Computed properties of V4GaAlN2 (P-6m2)

This crystal was modelled from Ti4GaAlN2 (P-6m2; itself a constructed crystal) by replacing Ti by V.

r2SCAN: meta-GGA DFT (our DFT code), gave the structure
HSE06: hybrid DFT (our DFT code), relaxed for itself
PBEsol: plane-wave DFT (our DFT code), relaxed for itself

Computing times, on virtual CPUs of a shared Intel Xeon server
Method | k-points | One run
r2SCAN (our DFT code) | 13×13×3 | 82 s on 1 CPU
PBEsol (our DFT code) | 13×13×3 | 48 s on 1 CPU
OFR2 (VASP) | 13×13×3 | not given
r2SCAN+SOC (our DFT code) | 13×13×3 | 2.4 min on 2 CPUs
HSE06 (our DFT code) | 11×11×3 | 2 min on 4 CPUs
PBEsol+DMFT (w2dynamics) | 20×20×4 | not given
One run is the wall time to compute the 8-atom cell from scratch, at fixed geometry with those k-points, plus any analysis of its bands, orbitals and charges, which differs between methods. DMFT's k-points and times are for primitive cells, which can have fewer atoms, and one run covers its bands and all the iterations of its loop.

The resistivity is only the part that phonons cause in a perfect, ordered crystal, by the Boltzmann equation with harmonic phonons and no thermal expansion. In tests, half of 74 compounds measured 1.1 to 2 times r2SCAN's value, or 1.2 to 2.1 times PBEsol's, in part from their defects. A quarter measured more, carbides often several times as much, and a few about a third less than was computed. The mean over directions is the inverse of the mean conductivity, and is near a polycrystal's value. HSE06 tends to make a metal's bands too wide and its moments too large, so a GGA is often nearer to measurement. The density of states is a broadened average over interpolated bands, and can be 20% or more from the value at the Fermi level itself.

The crystal is hexagonal (P-6m2). Its primitive cell in fractional coordinates:
a, b, c = 2.862, 2.862, 12.968 Å; α, β, γ = 90°, 90°, 120°
N 0.6667 0.3333 0.248
N 0.6667 0.3333 0.752
Al 0.3333 0.6667 0.5
V 0 0 0.3338
V 0 0 0.6662
V 0.3333 0.6667 0.1622
V 0.3333 0.6667 0.8378
Ga 0 0 0

Formation energy (eV/atom): r2SCAN gives −0.873, HSE06 gives −0.841, PBEsol gives −0.902
Volume per atom (Å³): r2SCAN gives 11.50, HSE06 gives 11.36, PBEsol gives 11.38
Resistivity from phonons at 300 K (mean over directions), in μΩ cm: r2SCAN gives 29.3, PBEsol gives 26.5
Bulk modulus (GPa): PBEsol gives 188
Density of states at E_F (states/eV per atom): r2SCAN gives 0.71, HSE06 gives 0.46, PBEsol gives 0.74

It has no band gap in r2SCAN, and the states at the Fermi level are mainly V d. It has none in HSE06 either. Dynamical mean-field theory (PBEsol+DMFT in w2dynamics; U = 5.8 eV and J = 0.64 eV on V d; a static U of 6 eV on N p) describes the paramagnet at 600 K. Such results depend on U and J, and some true Mott insulators stay metals. The paramagnet is a Fermi liquid. It has a mass enhancement of 1.3 and no large unscreened d moment.

At 0 K, r2SCAN finds no imaginary vibration in a supercell of 400 atoms.